Relaxed structures from a DFT study of interstitial H in amorphous In-Si oxide (In:Si = 5:1)

They can include metastable forms and reference structures, such as a clean host or a free molecule. Learned potentials proposed many of the starting structures, and made any amorphous part.

A periodic cell (HIn50O95Si10, charge -1), relaxed in HSE06:
156
Lattice="12.6234 0 0 0 12.6234 0 0 0 12.6234" pbc="T T T"
O 10.3 6.24 0.146
Si 11.338 5.025 0.171
O 12.118 8.118 0.157
H 10.962 11.618 0.206
O 8.12 7.738 0.3
O 2.844 4.893 0.913
Si 5.247 10.801 0.87
O 5.467 3.679 1.045
In 3.504 6.851 1.01
O 3.639 10.621 1.035
O 3.574 1.428 1.109
O 6.19 9.563 1.372
In 8.369 9.61 1.397
In 12.29 12.11 1.541
O 11.188 1.326 1.568
O 11.588 4.423 1.624
O 5.781 6.272 1.584
O 10.424 9.447 1.553
O 0.764 10.28 1.559
O 7.794 0.954 1.795
In 9.016 6.528 1.787
O 7.884 4.662 1.9
O 5.474 12.049 1.939
Si 6.268 4.794 1.955
In 3.593 3.201 2.121
In 12.237 8.546 2.228
In 3.468 12.492 2.494
In 0.667 5.001 2.578
O 1.226 6.985 2.74
O 1.414 0.191 2.827
O 3.916 7.826 2.755
O 10.873 6.954 2.897
In 7.383 2.514 3.017
O 1.798 3.409 3.052
O 8.075 7.946 3.071
In 5.932 8.178 3.055
O 8.621 10.896 3.059
In 6.991 12.001 3.322
O 5.889 4.074 3.414
In 10.64 1.478 3.451
O 11.651 12.071 3.532
O 3.686 1.546 3.937
O 3.194 10.924 3.876
O 9.199 3.02 3.969
O 5.846 10.183 3.991
O 12.238 9.524 4.128
Si 10.968 6.271 4.349
In 2.725 7.306 4.296
In 0.994 11.2 4.251
In 1.53 1.808 4.379
O 12.097 5.126 4.422
In 10.243 10.823 4.381
O 6.715 1.111 4.516
O 9.423 5.607 4.455
O 6.31 6.846 4.729
Si 4.45 10.42 4.79
O 9.622 0.365 4.885
O 12.014 2.214 4.859
O 3.587 5.484 5.024
Si 9.125 4.129 5.155
In 8.191 7.576 5.196
O 4.119 8.946 5.407
In 5.813 5.032 5.459
O 11.064 7.31 5.578
O 9.114 9.477 5.621
O 1.002 0.211 5.704
In 4.808 1.341 5.717
O 1.766 3.524 5.795
O 7.659 4.048 5.821
O 4.718 11.684 5.805
O 1.726 7.476 6.017
In 0.072 8.723 6.004
O 4.524 3.457 6.102
Si 3.118 4.339 6.102
O 1.617 10.169 6.095
In 12.282 3.933 6.217
In 8.166 0.744 6.275
In 11.55 0.676 6.316
O 11.291 11.193 6.283
O 10.098 4.008 6.433
O 7.456 11.398 6.533
O 6.936 8.864 6.782
Si 8.121 9.966 6.826
O 8.681 6.741 7.058
O 3.32 1.003 7.197
In 3.205 8.723 7.223
In 2.14 11.868 7.237
O 6.387 1.087 7.286
O 12.323 5.591 7.492
O 9.82 0.809 7.565
O 12.384 2.32 7.607
O 2.99 4.942 7.615
O 6.377 5.493 7.729
In 5.598 11.591 7.746
In 10.691 6.864 7.758
In 8.409 4.73 7.972
O 11.782 8.693 7.952
O 3.655 10.637 8.128
In 10.906 10.627 8.202
In 6.693 7.564 8.327
O 8.897 9.999 8.253
O 4.618 7.418 8.607
O 0.653 11.108 8.583
In 1.287 5.825 8.713
O 2.043 7.835 8.659
In 4.657 5.15 8.918
In 3.499 1.766 9.11
Si 0.267 2.41 9.144
O 8.372 3 9.181
O 5.123 3.095 9.248
O 9.729 5.855 9.301
O 6.121 10.312 9.326
O 1.448 1.273 9.39
In 6.673 1.585 9.363
O 4.925 0.268 9.467
In 0.767 9.168 9.493
In 9.805 0.889 9.631
O 0.843 3.846 9.595
O 10.921 11.754 9.896
O 7.928 12.602 10.048
O 11.707 1.815 10.09
O 2.734 5.667 10.241
O 7.351 7.888 10.238
O 0.141 7.262 10.324
In 7.954 10.198 10.339
In 3.521 7.624 10.44
In 4.329 11.08 10.393
In 0.38 12.169 10.368
O 2.888 9.562 10.642
O 9.823 9.021 10.703
O 5.295 5.349 10.911
In 9.243 7.022 11.013
O 3.323 2.68 11.132
In 8.696 3.503 11.246
O 0.233 10.184 11.223
O 2.534 12.042 11.27
O 6.873 2.182 11.49
In 5.229 3.415 11.564
In 1.92 4.305 11.576
O 7.972 5.343 11.565
O 9.52 1.577 11.682
O 10.764 3.925 11.776
Si 0.446 7.212 11.902
In 6.452 6.809 11.953
O 5.643 11.322 12.025
O 4.651 7.766 12.161
In 10.929 9.928 12.168
O 0.273 0.323 12.295
In 7.856 0.36 12.326
In 2.206 1.231 12.251
In 11.583 2.048 12.314
O 0.204 5.616 12.294
O 1.971 7.621 12.303
O 8.411 10.943 12.308
O 0.901 2.857 12.539
In 1.995 10.152 12.478

A periodic cell (HIn50O95Si10, charge -1), relaxed in r2SCAN:
156
Lattice="12.6234 0 0 0 12.6234 0 0 0 12.6234" pbc="T T T"
Si 11.333 4.903 0.2
O 10.233 6.065 0.204
O 11.909 8.086 0.167
O 8.239 7.832 0.265
Si 5.35 10.919 0.893
O 5.63 3.742 1.019
O 2.802 4.894 0.957
In 3.433 6.887 1.028
O 3.75 10.704 0.956
O 3.656 1.518 1.152
O 6.317 9.68 1.336
O 10.743 10.198 1.286
In 8.521 9.713 1.366
O 8.001 0.555 1.52
O 5.769 6.404 1.461
H 8.965 0.386 1.55
O 10.811 1.059 1.553
In 8.579 2.971 1.625
In 12.165 11.901 1.622
O 11.605 4.287 1.656
O 0.939 10.262 1.658
In 8.998 6.585 1.815
Si 6.124 4.926 2.038
O 5.54 12.136 1.992
In 12.364 8.577 2.166
In 3.75 3.251 2.307
O 7.727 4.952 2.318
In 0.74 4.987 2.529
In 3.525 12.552 2.527
O 1.295 6.996 2.672
O 1.453 0.221 2.82
O 3.927 7.883 2.761
O 10.909 7.1 2.869
O 8.167 8.113 3.019
In 5.971 8.233 2.987
O 1.833 3.391 3.063
O 8.739 10.959 3.061
O 5.254 4.46 3.339
In 7.037 12.012 3.409
In 10.766 1.506 3.525
O 11.742 12.125 3.642
O 9.337 3.068 3.758
O 3.257 10.906 3.839
O 3.733 1.56 3.981
O 5.885 10.181 4.008
O 12.248 9.55 4.056
In 1.103 11.207 4.238
Si 11.014 6.362 4.319
In 2.731 7.364 4.328
In 1.601 1.835 4.43
O 12.148 5.217 4.388
O 9.477 5.663 4.382
In 10.311 10.821 4.435
O 6.374 6.88 4.625
O 6.769 0.964 4.666
Si 4.48 10.399 4.81
O 12.105 2.244 4.892
O 9.776 0.398 5.02
Si 9.101 4.126 4.966
In 8.244 7.566 5.149
O 3.556 5.63 5.275
In 5.757 5.07 5.371
O 4.123 8.919 5.413
O 7.628 4.098 5.62
O 11.037 7.376 5.577
O 9.085 9.494 5.605
O 1.048 0.226 5.738
In 4.918 1.359 5.72
O 1.747 3.566 5.829
O 4.686 11.636 5.858
O 1.633 7.554 6.011
In 0.004 8.868 6.027
O 4.505 3.481 6.118
O 1.671 10.215 6.108
In 12.249 3.972 6.199
Si 3.101 4.357 6.206
In 11.636 0.615 6.335
In 8.189 0.703 6.283
O 10.031 3.943 6.304
O 11.436 11.02 6.265
O 7.428 11.38 6.571
O 6.884 8.845 6.766
Si 8.074 9.934 6.809
O 8.663 6.746 7.054
O 3.396 1.029 7.192
In 3.154 8.73 7.223
O 6.438 1.107 7.334
In 2.177 11.912 7.287
O 12.275 5.592 7.522
O 12.273 2.34 7.635
O 9.954 0.358 7.659
O 6.385 5.409 7.684
O 2.924 4.825 7.766
In 10.662 6.914 7.807
In 5.59 11.591 7.787
In 8.446 4.651 7.861
O 11.755 8.725 7.997
O 8.876 9.926 8.227
O 3.627 10.633 8.194
In 10.845 10.701 8.213
In 6.706 7.459 8.255
O 4.608 7.373 8.577
O 0.583 11.143 8.6
O 2.021 7.816 8.698
In 1.212 5.784 8.806
In 4.663 5.147 8.923
In 3.492 1.798 9.124
Si 0.251 2.347 9.144
O 8.439 2.942 9.161
O 1.468 1.226 9.269
In 6.665 1.629 9.339
O 5.114 3.115 9.295
O 9.711 5.749 9.269
O 6.063 10.259 9.373
O 4.905 0.267 9.496
In 0.713 9.157 9.494
In 9.798 0.775 9.663
O 0.763 3.782 9.676
O 7.863 12.532 9.902
O 11.785 1.58 10.114
O 10.851 11.542 10.131
O 7.321 7.801 10.21
In 7.946 9.947 10.229
O 2.631 5.686 10.352
O 0.065 7.244 10.363
In 3.509 7.618 10.418
In 4.327 11.095 10.428
In 0.413 12.175 10.412
O 9.875 8.787 10.475
O 2.894 9.584 10.656
O 5.229 5.381 10.932
In 9.245 6.875 11.014
O 3.269 2.646 11.178
In 8.671 3.432 11.287
O 0.253 10.157 11.274
O 2.484 12.078 11.337
O 6.811 2.118 11.448
O 9.486 1.426 11.63
In 5.192 3.422 11.609
O 7.912 5.308 11.624
O 10.828 3.824 11.734
In 1.877 4.25 11.653
In 10.827 9.988 11.819
In 7.649 0.14 12.036
In 6.414 6.833 11.975
Si 0.34 7.223 11.952
O 8.617 10.786 12.095
O 5.789 11.505 12.055
O 4.595 7.841 12.161
O 0.107 0.144 12.424
In 2.175 1.202 12.423
In 11.496 1.905 12.359
O 0.175 5.608 12.373
O 1.84 7.72 12.386
In 2.045 10.105 12.515
O 0.808 2.75 12.58

A periodic cell (HIn50O95Si10, charge -1), relaxed in HSE06:
156
Lattice="12.6234 0 0 0 12.6234 0 0 0 12.6234" pbc="T T T"
Si 11.345 4.921 0.207
O 10.249 6.086 0.212
O 11.942 8.093 0.201
O 8.234 7.84 0.261
O 2.842 4.889 0.931
Si 5.326 10.936 0.904
O 5.633 3.732 1.002
In 3.492 6.862 0.989
O 3.735 10.694 0.961
O 3.605 1.522 1.185
O 10.703 10.231 1.236
O 6.308 9.707 1.341
In 8.504 9.736 1.336
O 5.775 6.389 1.429
H 8.951 0.356 1.509
O 7.986 0.474 1.471
O 10.823 1.078 1.563
In 8.592 2.985 1.63
O 0.904 10.27 1.641
In 12.127 11.892 1.611
O 11.623 4.313 1.66
In 8.992 6.609 1.806
Si 6.131 4.916 2.01
O 5.503 12.142 2.011
In 12.394 8.564 2.195
In 3.733 3.272 2.29
O 7.73 4.968 2.295
In 0.71 4.993 2.594
In 3.507 12.572 2.566
O 1.264 6.986 2.739
O 3.937 7.839 2.742
O 1.447 0.228 2.869
O 10.9 7.112 2.885
O 8.141 8.104 3.018
In 5.965 8.241 2.983
O 1.837 3.415 3.08
O 8.723 10.927 3.072
O 5.257 4.455 3.309
In 7.03 11.999 3.383
In 10.763 1.504 3.534
O 11.717 12.115 3.626
O 9.359 3.086 3.773
O 3.243 10.919 3.858
O 3.72 1.567 4.01
O 5.867 10.177 3.999
O 12.248 9.563 4.064
Si 11.001 6.369 4.328
In 2.752 7.351 4.321
In 1.076 11.234 4.259
In 1.596 1.845 4.443
O 12.115 5.209 4.41
O 9.466 5.683 4.394
In 10.293 10.836 4.449
O 6.353 6.884 4.631
O 6.761 0.916 4.671
Si 4.472 10.404 4.811
O 12.097 2.246 4.902
O 9.766 0.4 5.016
Si 9.104 4.143 4.973
In 8.215 7.572 5.149
In 5.756 5.055 5.333
O 3.558 5.615 5.257
O 4.114 8.925 5.408
O 7.627 4.111 5.605
O 11.061 7.379 5.584
O 9.076 9.49 5.611
In 4.914 1.344 5.728
O 1.027 0.239 5.761
O 1.747 3.574 5.84
O 4.698 11.623 5.868
O 1.661 7.576 5.995
In 0.022 8.853 6.014
O 4.509 3.482 6.109
O 1.648 10.228 6.109
In 12.245 3.971 6.22
Si 3.107 4.358 6.204
In 11.617 0.632 6.347
In 8.178 0.673 6.281
O 10.026 3.974 6.316
O 11.409 11.051 6.278
O 7.43 11.364 6.616
O 6.896 8.833 6.79
Si 8.082 9.921 6.831
O 8.678 6.75 7.036
O 3.396 1.005 7.202
In 3.147 8.741 7.21
O 6.431 1.098 7.325
In 2.17 11.905 7.288
O 12.298 5.597 7.532
O 9.932 0.425 7.65
O 12.28 2.346 7.645
O 6.404 5.405 7.689
O 2.942 4.843 7.758
In 10.677 6.911 7.784
In 5.584 11.582 7.8
In 8.458 4.673 7.859
O 11.777 8.719 7.985
O 8.896 9.915 8.239
O 3.623 10.621 8.185
In 10.866 10.673 8.211
In 6.703 7.436 8.25
O 4.619 7.353 8.579
O 0.601 11.138 8.618
O 2.033 7.825 8.692
In 1.234 5.784 8.812
In 4.684 5.128 8.907
In 3.492 1.767 9.133
Si 0.255 2.35 9.154
O 8.407 2.992 9.154
O 1.47 1.232 9.284
In 6.668 1.651 9.314
O 5.089 3.092 9.276
O 9.727 5.775 9.251
O 6.072 10.274 9.396
O 4.905 0.251 9.496
In 0.733 9.159 9.498
In 9.808 0.752 9.663
O 0.771 3.784 9.675
O 7.861 12.584 9.884
O 11.787 1.579 10.113
O 10.861 11.532 10.106
O 7.336 7.774 10.19
In 7.946 9.893 10.227
O 2.631 5.695 10.364
O 0.106 7.275 10.391
In 3.52 7.623 10.391
In 4.331 11.095 10.442
In 0.415 12.175 10.421
O 9.882 8.767 10.491
O 2.913 9.582 10.68
O 5.27 5.34 10.9
In 9.266 6.86 11.01
O 3.277 2.642 11.187
In 8.67 3.423 11.264
O 0.257 10.156 11.267
O 2.473 12.081 11.345
O 6.814 2.129 11.425
O 9.492 1.44 11.61
In 5.191 3.406 11.6
O 7.951 5.303 11.629
In 1.884 4.249 11.655
O 10.819 3.831 11.764
In 10.839 9.972 11.805
In 6.436 6.797 11.946
In 7.633 0.136 12
Si 0.37 7.234 11.979
O 4.624 7.795 12.114
O 8.583 10.775 12.05
O 5.758 11.532 12.071
O 0.091 0.145 12.426
In 2.172 1.205 12.417
In 11.493 1.91 12.36
O 0.183 5.615 12.366
O 1.862 7.724 12.435
In 2.036 10.107 12.522
O 0.809 2.743 12.55

A periodic cell (In50O95Si10), relaxed in r2SCAN:
155
Lattice="12.6234 0 0 0 12.6234 0 0 0 12.6234" pbc="T T T"
O 11.851 8.083 0.122
Si 11.291 4.947 0.236
O 10.187 6.098 0.248
O 8.245 7.867 0.265
O 5.401 3.849 0.945
Si 5.316 10.831 0.911
O 2.623 4.888 1.012
O 3.72 10.603 0.95
In 3.143 6.918 1.125
O 3.622 1.468 1.207
O 6.308 9.606 1.334
O 10.758 10.142 1.33
In 8.521 9.712 1.398
O 7.583 0.79 1.563
O 10.407 1.756 1.629
O 6.228 6.365 1.604
O 0.992 10.1 1.638
In 12.297 11.714 1.643
O 11.65 4.364 1.674
In 8.879 6.52 1.801
In 8.49 2.513 1.98
O 7.864 4.486 1.974
Si 6.231 4.791 1.982
O 5.446 12.008 2.047
In 12.294 8.525 2.155
In 3.765 3.213 2.339
In 0.795 4.958 2.539
In 3.478 12.477 2.55
O 1.343 7.011 2.626
O 10.905 7.06 2.847
O 4.02 7.689 2.813
O 1.416 0.11 2.859
O 8.237 8.091 3.042
In 6.024 8.194 3.019
O 1.859 3.342 3.112
O 8.694 11.002 3.054
O 5.454 4.316 3.339
In 7.009 12.09 3.363
O 11.625 12.174 3.495
In 10.847 1.517 3.578
O 9.281 2.979 3.908
O 3.233 10.826 3.876
O 3.723 1.502 4.006
O 5.891 10.139 4.029
O 12.238 9.592 4.053
O 9.456 5.603 4.321
Si 11 6.322 4.287
In 1.109 11.165 4.341
O 12.169 5.213 4.391
In 2.765 7.381 4.378
In 10.264 10.882 4.44
In 1.629 1.815 4.504
O 6.469 6.841 4.639
O 6.776 1.007 4.684
Si 4.493 10.366 4.831
O 12.143 2.246 4.955
Si 9.105 4.118 5.034
O 9.799 0.424 5.075
O 3.57 5.584 5.209
In 8.316 7.579 5.191
In 5.769 5.068 5.37
O 10.973 7.347 5.543
O 4.119 8.899 5.472
O 9.095 9.53 5.63
In 4.911 1.351 5.742
O 7.643 4.111 5.718
O 1.025 0.197 5.761
O 1.75 3.555 5.864
O 4.677 11.63 5.854
O 1.613 7.522 6.021
In 12.582 8.805 6.007
O 4.508 3.478 6.138
In 12.262 3.999 6.225
Si 3.105 4.359 6.197
O 1.627 10.172 6.206
O 11.431 11.071 6.246
In 8.178 0.709 6.307
O 10.068 3.996 6.341
In 11.615 0.644 6.413
O 7.406 11.394 6.563
O 6.895 8.843 6.771
Si 8.06 9.957 6.823
O 8.687 6.762 7.104
O 3.36 1.029 7.205
In 3.134 8.748 7.286
In 2.136 11.911 7.348
O 6.408 1.083 7.368
O 12.261 5.621 7.539
O 9.92 0.353 7.726
O 12.252 2.35 7.673
O 2.907 4.889 7.734
O 6.349 5.498 7.667
In 8.384 4.701 7.847
In 5.567 11.608 7.784
In 10.644 6.897 7.897
O 11.691 8.743 7.964
O 8.844 9.974 8.25
O 3.615 10.67 8.225
In 10.805 10.743 8.194
In 6.652 7.54 8.317
O 4.558 7.434 8.611
O 0.516 11.186 8.634
In 1.2 5.807 8.816
O 1.984 7.847 8.753
In 4.638 5.194 8.873
In 3.45 1.825 9.127
O 8.386 2.95 9.072
Si 0.208 2.355 9.19
O 1.431 1.241 9.329
O 5.073 3.149 9.268
O 9.646 5.718 9.35
In 6.622 1.637 9.373
O 6.074 10.287 9.359
In 0.617 9.169 9.455
O 4.86 0.303 9.552
In 9.745 0.758 9.739
O 0.71 3.799 9.701
O 7.81 12.56 10.013
O 11.731 1.591 10.158
O 10.802 11.543 10.153
O 12.566 7.245 10.285
O 7.266 7.857 10.275
In 7.936 10.02 10.276
O 2.609 5.66 10.358
In 4.361 11.105 10.448
In 3.499 7.579 10.503
O 9.836 8.827 10.482
In 0.331 12.193 10.476
O 2.999 9.582 10.691
O 5.253 5.481 10.848
In 8.669 3.547 11.101
In 9.195 6.928 11.057
O 3.249 2.686 11.191
O 0.231 10.147 11.262
O 6.823 2.266 11.445
O 2.353 12.077 11.41
In 5.169 3.523 11.521
O 9.387 1.554 11.674
In 1.8 4.247 11.662
O 7.883 5.323 11.695
O 10.717 3.85 11.821
In 10.795 10.009 11.844
Si 0.244 7.223 11.869
In 6.383 6.867 12.051
O 5.774 11.471 12.095
In 7.609 0.218 12.16
O 8.617 10.847 12.162
O 0.098 5.611 12.28
O 1.761 7.705 12.265
O 4.495 7.69 12.339
In 2.201 1.234 12.418
In 11.409 1.94 12.413
O 12.436 0.101 12.509
In 2.04 10.061 12.47
O 0.761 2.689 12.564
